Relaxed structures from a DFT study of Al substituting for Cu at the metastable form of the coincidence interface of Al-terminated θ-CuAl2(001) with N-terminated WC-type TaN(0001)

They can include metastable forms and reference structures, such as a clean host or a free molecule. Learned potentials proposed many of the starting structures, and made any amorphous part.

A periodic cell (Al71Cu34N60Ta45), relaxed in r2SCAN with the first 48 atoms held:
210
Lattice="6.0007 6.0007 0 -12.0015 6.0007 0 1.5466 -1.2578 23.6513" pbc="T T T"
Al -7.892 7.924 0.047
Al -6.105 5.568 0.12
Cu -2.652 1.959 0.206
Cu -4.352 3.866 0.343
Cu -5.018 10.538 0.312
Cu 1.978 3.51 0.372
Ta -8.828 6.54 19.531
Ta 0.406 1.334 19.592
Ta -2.414 2.139 19.618
Ta -5.202 2.934 19.637
Ta 2.379 3.336 19.554
Ta -8.042 3.743 19.617
Ta -0.398 4.147 19.63
Ta 4.409 5.306 19.619
Ta -6.038 5.78 19.596
Ta 1.585 6.112 19.632
Ta -4.007 7.711 19.58
Ta -6.847 8.548 19.637
Ta -4.772 10.523 19.595
Ta -3.206 4.921 19.688
Ta -1.187 6.921 19.667
N 3.502 2.132 20.94
N -4.922 4.561 20.943
N -5.625 7.399 20.919
N 1.612 0.13 20.959
N -1.195 0.928 21.035
N -3.982 1.686 20.997
N 0.813 2.938 20.982
N -1.954 3.702 20.976
N 5.672 4.163 21.024
N 2.797 4.888 21.023
N -7.68 5.395 20.961
N 0.007 5.747 20.972
N -2.795 6.582 20.977
N -3.623 9.255 21.001
N -0.79 8.56 21.191
Al 0.096 -0.261 22.008
Al -0.747 2.615 22.022
Al -6.528 4.344 21.976
Al 3.145 6.457 22.017
Al -2.45 8.074 22.05
Al -5.279 8.895 21.996
Al 3.174 0.556 22.096
Al 2.391 3.307 22.133
Cu -4.434 6.116 22.146
Al 0.831 8.003 22.429
Cu -2.296 4.646 22.769
Al 0.194 5.395 22.819
Cu -0.268 2.602 0.233
Cu 0.575 7.703 0.601
Cu 4.33 4.402 0.687
Cu -1.975 4.691 0.662
Cu -8.524 5.162 0.697
Cu -5.397 7.99 0.735
Al -10.366 6.827 1.016
Al 2.288 5.927 1.39
Al -3.921 6.051 1.702
Al -3.281 8.938 1.661
Al -1.075 0.715 1.77
Al -1.308 6.952 2.036
Al 0.14 4.286 2.121
Al -5.981 3.798 2.216
Al -3.109 2.741 2.322
Al -7.184 6.74 2.295
Al -8.901 8.752 2.405
Al -5.981 9.899 2.413
Cu 0.797 1.936 3.022
Cu -8.124 4.626 3.119
Cu -2.147 4.861 3.118
Cu 0.828 7.598 3.139
Cu 3.903 4.874 3.183
Cu -5.102 7.71 3.181
Al -9.253 6.729 4.243
Al -1.186 2.755 4.343
Al -4.275 3.822 4.432
Al 5.904 5.791 4.399
Al -3.115 6.822 4.396
Al 2.878 6.784 4.393
Al -4.167 9.805 4.388
Al 1.76 3.886 4.522
Al -6.115 5.68 4.487
Al -0.126 5.718 4.539
Al -7.259 8.664 4.528
Al -1.202 8.682 4.465
Cu -8.217 4.804 5.526
Cu -2.184 4.778 5.513
Cu 0.8 1.773 5.571
Cu 3.87 4.791 5.645
Cu 0.822 7.729 5.648
Cu -5.155 7.796 5.564
Al -3.11 2.773 6.565
Al -1.223 0.857 6.737
Al 2.867 2.656 6.695
Al -4.236 5.713 6.68
Al -10.228 5.834 6.705
Al -3.163 8.789 6.75
Al -0.15 3.692 6.817
Al -6.233 3.831 6.754
Al -7.191 6.827 6.786
Al -1.281 6.773 6.801
Al -6.225 9.799 6.807
Al 1.918 5.608 6.869
Cu -2.142 4.696 7.973
Cu -8.285 4.8 7.978
Cu -5.123 7.825 8.002
Al 0.896 7.749 8.162
Cu -4.399 4.023 8.628
Al 0.386 1.416 8.962
Al -2.4 2.24 9.018
Al 4.308 5.319 8.968
Al -8.881 6.894 9.017
Al -4.924 10.588 8.956
Al 2.236 3.49 9.095
Al -6.162 5.753 9.092
Al -3.381 6.454 9.104
Cu -6.762 3.215 9.215
Cu -7.04 8.787 9.181
Cu -0.278 3.946 9.328
Cu -0.924 6.572 9.317
Cu -3.229 8.915 9.279
Cu 1.82 5.938 9.354
Al -9.204 4.903 11.179
Al 5.961 5.774 11.215
Al -7.212 6.956 11.221
Al 0.491 7.292 11.243
Al -2.253 8.001 11.22
Al -5.187 8.941 11.177
Al 1.97 1.74 11.271
Al -0.856 2.582 11.299
Al 3.993 3.733 11.254
Al -6.337 4.138 11.344
Al 1.183 4.539 11.308
Al -1.568 5.239 11.271
Al 3.149 6.584 11.296
Al -4.422 6.056 11.371
N -1.211 0.938 12.329
N -7.63 5.322 12.303
N -10.411 6.122 12.317
N -5.596 7.357 12.293
N -8.404 8.125 12.334
N -3.6 9.327 12.34
N -6.395 10.14 12.314
N 0.809 2.916 12.369
N -1.944 3.746 12.414
N -4.859 4.575 12.426
N 2.817 4.908 12.364
N 0.013 5.716 12.397
N -2.78 6.512 12.364
N 1.98 7.667 12.408
N -0.776 8.503 12.357
Ta 0.389 1.328 13.812
Ta -2.424 2.148 13.786
Ta -5.185 2.926 13.791
Ta 2.404 3.322 13.822
Ta -8.01 3.723 13.801
Ta -0.395 4.126 13.843
Ta -3.203 4.911 13.795
Ta 4.398 5.334 13.811
Ta -6.019 5.741 13.816
Ta 1.602 6.12 13.839
Ta -8.811 6.524 13.791
Ta -1.195 6.922 13.835
Ta -3.998 7.736 13.801
Ta -6.799 8.536 13.793
Ta -4.805 10.531 13.79
N 1.59 0.127 15.232
N -1.214 0.936 15.246
N 3.599 2.13 15.232
N 5.596 4.132 15.236
N -4.81 4.535 15.245
N -7.615 5.326 15.238
N -5.605 7.341 15.24
N -3.606 9.332 15.236
N -4.008 1.735 15.254
N 0.794 2.925 15.255
N -2.012 3.734 15.256
N 2.803 4.93 15.256
N -0.01 5.737 15.278
N -2.807 6.527 15.255
N -0.802 8.533 15.253
Ta 0.39 1.328 16.697
Ta -2.408 2.132 16.713
Ta -5.207 2.932 16.719
Ta 2.396 3.331 16.696
Ta -8.001 3.724 16.705
Ta -0.409 4.132 16.725
Ta -3.207 4.929 16.727
Ta 4.399 5.332 16.708
Ta -6.005 5.73 16.703
Ta 1.596 6.134 16.724
Ta -8.807 6.526 16.679
Ta -1.204 6.931 16.732
Ta -4.002 7.724 16.701
Ta -6.803 8.532 16.699
Ta -4.805 10.526 16.694
N 1.581 0.132 18.108
N -1.21 0.93 18.133
N 3.59 2.138 18.106
N 0.786 2.929 18.121
N 5.594 4.132 18.135
N 2.802 4.937 18.133
N -7.614 5.332 18.119
N -5.624 7.346 18.119
N -3.605 9.329 18.124
N -4.012 1.739 18.154
N -2.017 3.736 18.161
N -4.812 4.536 18.159
N -0.01 5.74 18.159
N -2.8 6.517 18.16
N -0.807 8.538 18.157

A periodic cell (Al71Cu34N60Ta45), relaxed in r2SCAN with the first 48 atoms held:
210
Lattice="6.0007 6.0007 0 -12.0015 6.0007 0 1.5466 -1.2578 23.6513" pbc="T T T"
Al -7.892 7.924 0.047
Al -6.105 5.568 0.12
Cu -2.652 1.959 0.206
Cu -4.352 3.866 0.343
Cu -5.018 10.538 0.312
Cu 1.978 3.51 0.372
Ta -8.828 6.54 19.531
Ta 0.406 1.334 19.592
Ta -2.414 2.139 19.618
Ta -5.202 2.934 19.637
Ta 2.379 3.336 19.554
Ta -8.042 3.743 19.617
Ta -0.398 4.147 19.63
Ta 4.409 5.306 19.619
Ta -6.038 5.78 19.596
Ta 1.585 6.112 19.632
Ta -4.007 7.711 19.58
Ta -6.847 8.548 19.637
Ta -4.772 10.523 19.595
Ta -3.206 4.921 19.688
Ta -1.187 6.921 19.667
N 3.502 2.132 20.94
N -4.922 4.561 20.943
N -5.625 7.399 20.919
N 1.612 0.13 20.959
N -1.195 0.928 21.035
N -3.982 1.686 20.997
N 0.813 2.938 20.982
N -1.954 3.702 20.976
N 5.672 4.163 21.024
N 2.797 4.888 21.023
N -7.68 5.395 20.961
N 0.007 5.747 20.972
N -2.795 6.582 20.977
N -3.623 9.255 21.001
N -0.79 8.56 21.191
Al 0.096 -0.261 22.008
Al -0.747 2.615 22.022
Al -6.528 4.344 21.976
Al 3.145 6.457 22.017
Al -2.45 8.074 22.05
Al -5.279 8.895 21.996
Al 3.174 0.556 22.096
Al 2.391 3.307 22.133
Cu -4.434 6.116 22.146
Al 0.831 8.003 22.429
Cu -2.296 4.646 22.769
Al 0.194 5.395 22.819
Cu -0.268 2.598 0.23
Cu 0.592 7.697 0.608
Cu 4.338 4.396 0.688
Cu -1.965 4.684 0.664
Cu -8.523 5.169 0.697
Cu -5.381 7.983 0.731
Al -10.364 6.829 1.006
Al 2.301 5.923 1.397
Al -3.257 8.934 1.644
Al -3.905 6.041 1.703
Al -1.062 0.708 1.763
Al -1.29 6.947 2.042
Al 0.152 4.272 2.123
Al -5.924 3.805 2.247
Al -3.087 2.742 2.325
Al -7.161 6.735 2.297
Al -8.884 8.743 2.401
Al -5.961 9.882 2.411
Cu 0.817 1.926 3.021
Cu -8.088 4.609 3.113
Cu -2.12 4.849 3.127
Cu 0.858 7.583 3.14
Cu 3.922 4.865 3.176
Cu -5.069 7.703 3.181
Al -9.223 6.707 4.237
Al -1.16 2.739 4.357
Al 5.939 5.773 4.384
Al -3.089 6.799 4.409
Al 2.916 6.773 4.41
Al -4.13 9.794 4.381
Al -4.223 3.8 4.476
Al 1.786 3.865 4.519
Al -6.066 5.668 4.484
Al -0.101 5.706 4.538
Al -7.223 8.642 4.525
Al -1.168 8.669 4.472
Cu -8.171 4.787 5.521
Cu -2.15 4.76 5.526
Cu 0.842 1.747 5.559
Cu 3.906 4.761 5.627
Cu 0.872 7.715 5.639
Cu -5.109 7.785 5.569
Al -3.032 2.744 6.636
Al -1.176 0.815 6.714
Al 2.905 2.632 6.682
Al -4.202 5.694 6.728
Al -10.188 5.812 6.709
Al -3.124 8.795 6.749
Al -0.132 3.651 6.82
Al -6.155 3.823 6.759
Al -7.141 6.82 6.773
Al -1.263 6.774 6.777
Al -6.194 9.79 6.804
Al 1.953 5.544 6.851
Cu -2.127 4.714 7.972
Cu -8.188 4.804 7.966
Cu -5.075 7.842 8.016
Al 0.964 7.689 8.096
Cu -2.307 1.982 8.948
Al 0.323 1.437 8.981
Al 4.288 5.341 8.979
Al -8.886 6.879 9.009
Al -4.925 10.588 8.962
Al 2.239 3.467 9.085
Al -6.134 5.811 9.088
Al -3.303 6.536 9.102
Cu -6.573 3.239 9.203
Al -4.08 3.88 9.223
Cu -7.027 8.784 9.182
Cu -0.265 3.957 9.319
Cu 1.804 5.893 9.345
Cu -0.865 6.58 9.306
Cu -3.131 8.985 9.288
Al -9.218 4.911 11.193
Al 5.95 5.777 11.224
Al -7.217 6.966 11.225
Al 0.487 7.308 11.243
Al -2.265 8.018 11.241
Al -5.196 8.947 11.181
Al 1.957 1.743 11.268
Al -0.893 2.59 11.259
Al 3.987 3.741 11.252
Al 1.171 4.54 11.311
Al -1.573 5.246 11.261
Al 3.138 6.598 11.267
Al -6.347 4.149 11.358
Al -4.425 6.053 11.363
N 1.584 0.125 12.319
N -1.222 0.945 12.319
N 3.592 2.128 12.331
N 5.6 4.142 12.319
N -7.634 5.327 12.301
N -5.598 7.359 12.293
N -3.608 9.329 12.347
N 0.798 2.919 12.364
N -1.951 3.75 12.408
N -4.866 4.583 12.438
N 2.809 4.912 12.36
N 0.005 5.721 12.396
N -2.788 6.514 12.357
N 1.975 7.671 12.403
N -0.784 8.512 12.359
Ta 0.382 1.334 13.807
Ta -2.429 2.151 13.78
Ta -5.191 2.93 13.793
Ta 2.398 3.326 13.818
Ta -8.016 3.728 13.806
Ta -0.402 4.128 13.838
Ta -3.208 4.915 13.795
Ta 4.39 5.339 13.808
Ta -6.024 5.746 13.821
Ta 1.597 6.123 13.835
Ta -8.817 6.529 13.792
Ta -1.2 6.924 13.834
Ta -4.004 7.739 13.804
Ta -6.805 8.54 13.794
Ta -4.812 10.535 13.794
N 1.585 0.131 15.232
N -1.219 0.939 15.242
N 3.594 2.133 15.232
N 5.591 4.136 15.236
N -4.814 4.537 15.247
N -7.62 5.33 15.24
N -5.609 7.344 15.242
N -3.611 9.334 15.238
N -4.012 1.737 15.252
N 0.789 2.928 15.252
N -2.016 3.736 15.254
N 2.798 4.933 15.254
N -0.014 5.739 15.276
N -2.811 6.53 15.255
N -0.807 8.536 15.254
Ta 0.386 1.33 16.696
Ta -2.411 2.133 16.711
Ta -5.21 2.933 16.72
Ta 2.392 3.333 16.695
Ta -8.004 3.725 16.706
Ta -0.412 4.133 16.723
Ta -3.21 4.931 16.727
Ta 4.395 5.334 16.706
Ta -6.008 5.732 16.705
Ta 1.593 6.136 16.723
Ta -8.81 6.529 16.68
Ta -1.206 6.932 16.731
Ta -4.005 7.726 16.703
Ta -6.807 8.534 16.699
Ta -4.808 10.529 16.695
N 1.579 0.134 18.109
N -1.212 0.931 18.132
N 3.588 2.14 18.105
N 0.785 2.93 18.121
N 5.592 4.134 18.135
N 2.8 4.938 18.133
N -7.616 5.333 18.119
N -5.625 7.348 18.12
N -3.607 9.33 18.124
N -4.013 1.74 18.154
N -2.018 3.737 18.16
N -4.813 4.537 18.16
N -0.011 5.74 18.158
N -2.801 6.518 18.16
N -0.808 8.539 18.157

A periodic cell (Al71Cu34N60Ta45), relaxed in r2SCAN with the first 48 atoms held:
210
Lattice="6.0007 6.0007 0 -12.0015 6.0007 0 1.5466 -1.2578 23.6513" pbc="T T T"
Al -7.892 7.924 0.047
Al -6.105 5.568 0.12
Cu -2.652 1.959 0.206
Cu -4.352 3.866 0.343
Cu -5.018 10.538 0.312
Cu 1.978 3.51 0.372
Ta -8.828 6.54 19.531
Ta 0.406 1.334 19.592
Ta -2.414 2.139 19.618
Ta -5.202 2.934 19.637
Ta 2.379 3.336 19.554
Ta -8.042 3.743 19.617
Ta -0.398 4.147 19.63
Ta 4.409 5.306 19.619
Ta -6.038 5.78 19.596
Ta 1.585 6.112 19.632
Ta -4.007 7.711 19.58
Ta -6.847 8.548 19.637
Ta -4.772 10.523 19.595
Ta -3.206 4.921 19.688
Ta -1.187 6.921 19.667
N 3.502 2.132 20.94
N -4.922 4.561 20.943
N -5.625 7.399 20.919
N 1.612 0.13 20.959
N -1.195 0.928 21.035
N -3.982 1.686 20.997
N 0.813 2.938 20.982
N -1.954 3.702 20.976
N 5.672 4.163 21.024
N 2.797 4.888 21.023
N -7.68 5.395 20.961
N 0.007 5.747 20.972
N -2.795 6.582 20.977
N -3.623 9.255 21.001
N -0.79 8.56 21.191
Al 0.096 -0.261 22.008
Al -0.747 2.615 22.022
Al -6.528 4.344 21.976
Al 3.145 6.457 22.017
Al -2.45 8.074 22.05
Al -5.279 8.895 21.996
Al 3.174 0.556 22.096
Al 2.391 3.307 22.133
Cu -4.434 6.116 22.146
Al 0.831 8.003 22.429
Cu -2.296 4.646 22.769
Al 0.194 5.395 22.819
Cu -0.268 2.605 0.229
Cu 0.594 7.698 0.601
Cu 4.342 4.392 0.687
Cu -1.964 4.687 0.66
Cu -8.521 5.172 0.696
Cu -5.375 7.984 0.727
Al -10.358 6.831 1.004
Al 2.308 5.926 1.381
Al -3.253 8.938 1.645
Al -1.052 0.703 1.747
Al -3.901 6.037 1.705
Al -1.281 6.955 2.037
Al 0.161 4.285 2.116
Al -5.905 3.809 2.247
Al -3.059 2.751 2.322
Al -7.153 6.743 2.294
Al -8.874 8.748 2.396
Al -5.956 9.887 2.412
Cu 0.823 1.938 3.009
Cu -8.071 4.616 3.109
Cu -2.098 4.861 3.123
Cu 0.881 7.587 3.13
Cu 3.927 4.873 3.17
Cu -5.061 7.711 3.174
Al -9.217 6.712 4.218
Al -1.145 2.759 4.359
Al 5.944 5.784 4.376
Al -3.066 6.822 4.385
Al 2.936 6.789 4.41
Al -4.116 9.804 4.376
Al -4.183 3.812 4.457
Al 1.793 3.874 4.509
Al -6.039 5.681 4.47
Al -0.078 5.727 4.537
Al -7.221 8.646 4.519
Al -1.148 8.669 4.454
Cu 0.851 1.758 5.548
Cu -8.155 4.796 5.51
Cu -2.119 4.797 5.527
Cu 3.908 4.77 5.617
Cu 0.903 7.729 5.64
Cu -5.095 7.804 5.554
Al -3.001 2.803 6.64
Al -1.175 0.831 6.701
Al 2.905 2.643 6.679
Al -6.091 3.867 6.663
Al -10.182 5.821 6.685
Al -4.149 5.752 6.698
Al -0.12 3.657 6.83
Al 1.955 5.552 6.847
Al -7.14 6.837 6.763
Al -1.194 6.797 6.8
Al -3.098 8.776 6.764
Al -6.188 9.805 6.785
Cu -8.195 4.798 7.937
Cu -2.092 4.735 7.993
Cu -5.093 7.852 7.984
Al 1.104 7.732 8.132
Cu -4.376 4.056 8.623
Cu -2.257 1.994 8.925
Al -4.995 10.678 8.949
Al 0.322 1.456 8.986
Al 4.267 5.357 8.977
Al -8.892 6.861 9.011
Al 2.24 3.46 9.087
Al -6.127 5.84 9.091
Al -3.304 6.527 9.108
Al -0.887 9.073 9.114
Cu -7.042 8.766 9.175
Cu -0.259 3.953 9.329
Cu -0.803 6.547 9.302
Cu -3.33 9.012 9.344
Cu 1.806 5.881 9.352
Al 3.982 3.739 11.248
Al -9.231 4.925 11.201
Al 5.936 5.789 11.233
Al -7.227 6.96 11.226
Al -5.22 8.948 11.184
Al 1.953 1.742 11.267
Al -0.895 2.587 11.261
Al 1.172 4.533 11.315
Al -1.584 5.239 11.254
Al 3.135 6.597 11.267
Al 0.473 7.289 11.274
Al -2.33 8.049 11.288
Al -6.347 4.159 11.355
Al -4.431 6.057 11.353
N 1.578 0.124 12.324
N -1.227 0.945 12.327
N 3.587 2.127 12.335
N 5.597 4.142 12.317
N -7.641 5.326 12.308
N -5.604 7.359 12.298
N 0.795 2.917 12.368
N -1.955 3.749 12.406
N -4.865 4.581 12.425
N 2.807 4.911 12.363
N -0.003 5.718 12.396
N -2.789 6.512 12.361
N 1.972 7.67 12.402
N -0.791 8.51 12.358
N -3.612 9.329 12.359
Ta 0.379 1.333 13.811
Ta -2.432 2.15 13.781
Ta -5.194 2.93 13.791
Ta 2.395 3.324 13.82
Ta -8.017 3.727 13.812
Ta -0.405 4.127 13.838
Ta -3.212 4.913 13.793
Ta 4.387 5.337 13.81
Ta -6.025 5.744 13.818
Ta 1.595 6.122 13.837
Ta -8.819 6.528 13.795
Ta -1.203 6.923 13.837
Ta -4.009 7.737 13.81
Ta -6.809 8.539 13.796
Ta -4.815 10.533 13.798
N 1.583 0.129 15.234
N -1.221 0.938 15.244
N 3.591 2.132 15.233
N 5.589 4.135 15.238
N -4.816 4.536 15.245
N -7.621 5.329 15.242
N -5.612 7.342 15.243
N -3.613 9.333 15.242
N -4.015 1.736 15.251
N 0.787 2.927 15.253
N -2.019 3.735 15.253
N 2.795 4.932 15.255
N -0.016 5.737 15.277
N -2.814 6.528 15.257
N -0.809 8.535 15.255
Ta 0.384 1.329 16.697
Ta -2.412 2.133 16.712
Ta -5.211 2.933 16.719
Ta 2.391 3.332 16.696
Ta -8.005 3.725 16.708
Ta -0.414 4.132 16.723
Ta -3.211 4.93 16.727
Ta 4.394 5.334 16.707
Ta -6.009 5.731 16.705
Ta 1.591 6.135 16.724
Ta -8.812 6.528 16.681
Ta -1.208 6.931 16.732
Ta -4.006 7.724 16.704
Ta -6.809 8.534 16.7
Ta -4.81 10.528 16.697
N 1.578 0.133 18.109
N -1.213 0.931 18.132
N 3.587 2.139 18.106
N 0.784 2.93 18.121
N 5.591 4.133 18.136
N 2.799 4.938 18.133
N -7.617 5.333 18.12
N -5.626 7.347 18.12
N -3.607 9.33 18.125
N -4.014 1.74 18.154
N -2.019 3.737 18.16
N -4.814 4.536 18.159
N -0.012 5.74 18.158
N -2.802 6.517 18.16
N -0.809 8.539 18.157

A periodic cell (Al71Cu34N60Ta45), relaxed in r2SCAN with the first 48 atoms held:
210
Lattice="6.0007 6.0007 0 -12.0015 6.0007 0 1.5466 -1.2578 23.6513" pbc="T T T"
Al -7.892 7.924 0.047
Al -6.105 5.568 0.12
Cu -2.652 1.959 0.206
Cu -4.352 3.866 0.343
Cu -5.018 10.538 0.312
Cu 1.978 3.51 0.372
Ta -8.828 6.54 19.531
Ta 0.406 1.334 19.592
Ta -2.414 2.139 19.618
Ta -5.202 2.934 19.637
Ta 2.379 3.336 19.554
Ta -8.042 3.743 19.617
Ta -0.398 4.147 19.63
Ta 4.409 5.306 19.619
Ta -6.038 5.78 19.596
Ta 1.585 6.112 19.632
Ta -4.007 7.711 19.58
Ta -6.847 8.548 19.637
Ta -4.772 10.523 19.595
Ta -3.206 4.921 19.688
Ta -1.187 6.921 19.667
N 3.502 2.132 20.94
N -4.922 4.561 20.943
N -5.625 7.399 20.919
N 1.612 0.13 20.959
N -1.195 0.928 21.035
N -3.982 1.686 20.997
N 0.813 2.938 20.982
N -1.954 3.702 20.976
N 5.672 4.163 21.024
N 2.797 4.888 21.023
N -7.68 5.395 20.961
N 0.007 5.747 20.972
N -2.795 6.582 20.977
N -3.623 9.255 21.001
N -0.79 8.56 21.191
Al 0.096 -0.261 22.008
Al -0.747 2.615 22.022
Al -6.528 4.344 21.976
Al 3.145 6.457 22.017
Al -2.45 8.074 22.05
Al -5.279 8.895 21.996
Al 3.174 0.556 22.096
Al 2.391 3.307 22.133
Cu -4.434 6.116 22.146
Al 0.831 8.003 22.429
Cu -2.296 4.646 22.769
Al 0.194 5.395 22.819
Cu -0.264 2.591 0.225
Cu 0.582 7.703 0.607
Cu 4.333 4.403 0.684
Cu -1.976 4.691 0.652
Cu -8.524 5.159 0.693
Cu -5.397 7.99 0.732
Al -10.364 6.823 1.004
Al 2.289 5.926 1.382
Al -3.916 6.061 1.689
Al -3.28 8.937 1.652
Al -1.08 0.721 1.774
Al -1.305 6.96 2.035
Al 0.132 4.288 2.094
Al -5.948 3.807 2.239
Al -3.131 2.735 2.317
Al -7.176 6.728 2.293
Al -8.886 8.742 2.392
Al -5.982 9.896 2.411
Cu 0.804 1.943 2.991
Cu -8.112 4.612 3.113
Cu -2.154 4.857 3.098
Cu 3.897 4.872 3.178
Cu 0.83 7.594 3.153
Cu -5.1 7.707 3.177
Al -9.25 6.714 4.219
Al -1.209 2.724 4.285
Al 5.902 5.781 4.387
Al -3.109 6.826 4.382
Al 2.875 6.778 4.425
Al -4.163 9.805 4.379
Al -4.261 3.776 4.477
Al 1.768 3.891 4.479
Al -6.093 5.663 4.487
Al -0.133 5.729 4.517
Al -7.261 8.655 4.527
Al -1.187 8.675 4.473
Cu 0.808 1.762 5.527
Cu -8.206 4.797 5.516
Cu -2.197 4.777 5.479
Cu 3.863 4.774 5.641
Cu -5.152 7.795 5.554
Cu 0.842 7.714 5.685
Al -0.179 3.726 6.598
Al -1.206 0.848 6.709
Al 2.853 2.636 6.663
Al -3.075 2.773 6.665
Al -4.237 5.715 6.671
Al -10.226 5.833 6.697
Al -3.166 8.789 6.736
Al -6.21 3.809 6.767
Al -7.186 6.821 6.772
Al -1.263 6.814 6.788
Al -6.232 9.799 6.81
Al 1.907 5.578 6.875
Cu -2.14 4.746 7.905
Cu -8.264 4.788 7.959
Cu -5.122 7.825 7.99
Al 0.979 7.752 8.225
Cu -4.352 4.041 8.674
Cu -2.278 1.959 8.948
Al 0.355 1.4 8.985
Al 4.315 5.353 8.988
Al -8.875 6.859 9.013
Al -4.921 10.585 8.954
Al 2.346 3.444 9.114
Al -6.162 5.76 9.092
Al -3.396 6.458 9.106
Cu -6.725 3.222 9.215
Al -0.251 4.144 9.182
Cu -7.023 8.781 9.197
Cu -0.951 6.623 9.323
Cu -3.205 8.914 9.263
Cu 1.802 5.871 9.364
Al -9.207 4.91 11.185
Al 5.959 5.777 11.23
Al -7.214 6.96 11.225
Al 0.488 7.297 11.243
Al -2.27 8.026 11.234
Al -5.188 8.939 11.179
Al 1.962 1.741 11.266
Al -0.89 2.582 11.259
Al 4.009 3.74 11.267
Al -6.338 4.14 11.348
Al -1.584 5.28 11.321
Al 3.152 6.607 11.266
Al 1.217 4.539 11.353
Al -4.427 6.057 11.371
N -1.214 0.943 12.33
N -7.63 5.324 12.307
N -10.411 6.125 12.321
N -5.596 7.358 12.3
N -8.404 8.126 12.337
N -3.598 9.325 12.339
N -6.391 10.142 12.324
N 0.799 2.921 12.36
N -1.945 3.749 12.407
N -4.861 4.579 12.43
N 2.828 4.914 12.373
N 0.016 5.72 12.401
N -2.784 6.52 12.37
N 1.98 7.667 12.402
N -0.778 8.505 12.36
Ta 0.388 1.333 13.81
Ta -2.424 2.15 13.783
Ta -5.186 2.929 13.791
Ta 2.405 3.323 13.823
Ta -8.01 3.725 13.805
Ta -0.397 4.127 13.843
Ta -3.206 4.913 13.799
Ta 4.398 5.338 13.815
Ta -6.019 5.742 13.819
Ta 1.604 6.124 13.841
Ta -8.811 6.527 13.794
Ta -1.194 6.925 13.841
Ta -3.999 7.738 13.806
Ta -6.799 8.537 13.798
Ta -4.805 10.533 13.794
N 1.589 0.129 15.233
N -1.214 0.939 15.245
N 3.598 2.131 15.234
N 5.597 4.135 15.238
N -4.811 4.535 15.247
N -7.616 5.328 15.24
N -5.605 7.342 15.242
N -3.606 9.333 15.239
N -4.008 1.737 15.253
N 0.794 2.927 15.255
N -2.012 3.735 15.256
N 2.803 4.932 15.257
N -0.009 5.738 15.279
N -2.808 6.529 15.258
N -0.802 8.535 15.256
Ta 0.389 1.329 16.697
Ta -2.408 2.133 16.713
Ta -5.207 2.933 16.72
Ta 2.396 3.332 16.697
Ta -8.001 3.725 16.706
Ta -0.409 4.133 16.725
Ta -3.207 4.93 16.728
Ta 4.399 5.333 16.709
Ta -6.005 5.731 16.705
Ta 1.596 6.135 16.725
Ta -8.807 6.528 16.68
Ta -1.204 6.931 16.734
Ta -4.002 7.725 16.703
Ta -6.804 8.533 16.701
Ta -4.805 10.528 16.696
N 1.581 0.133 18.109
N -1.21 0.931 18.133
N 3.59 2.139 18.106
N 0.786 2.929 18.121
N 5.594 4.133 18.136
N 2.801 4.938 18.134
N -7.615 5.333 18.119
N -5.624 7.347 18.12
N -3.605 9.33 18.125
N -4.012 1.74 18.154
N -2.017 3.736 18.161
N -4.812 4.537 18.16
N -0.01 5.74 18.159
N -2.8 6.517 18.161
N -0.807 8.539 18.157
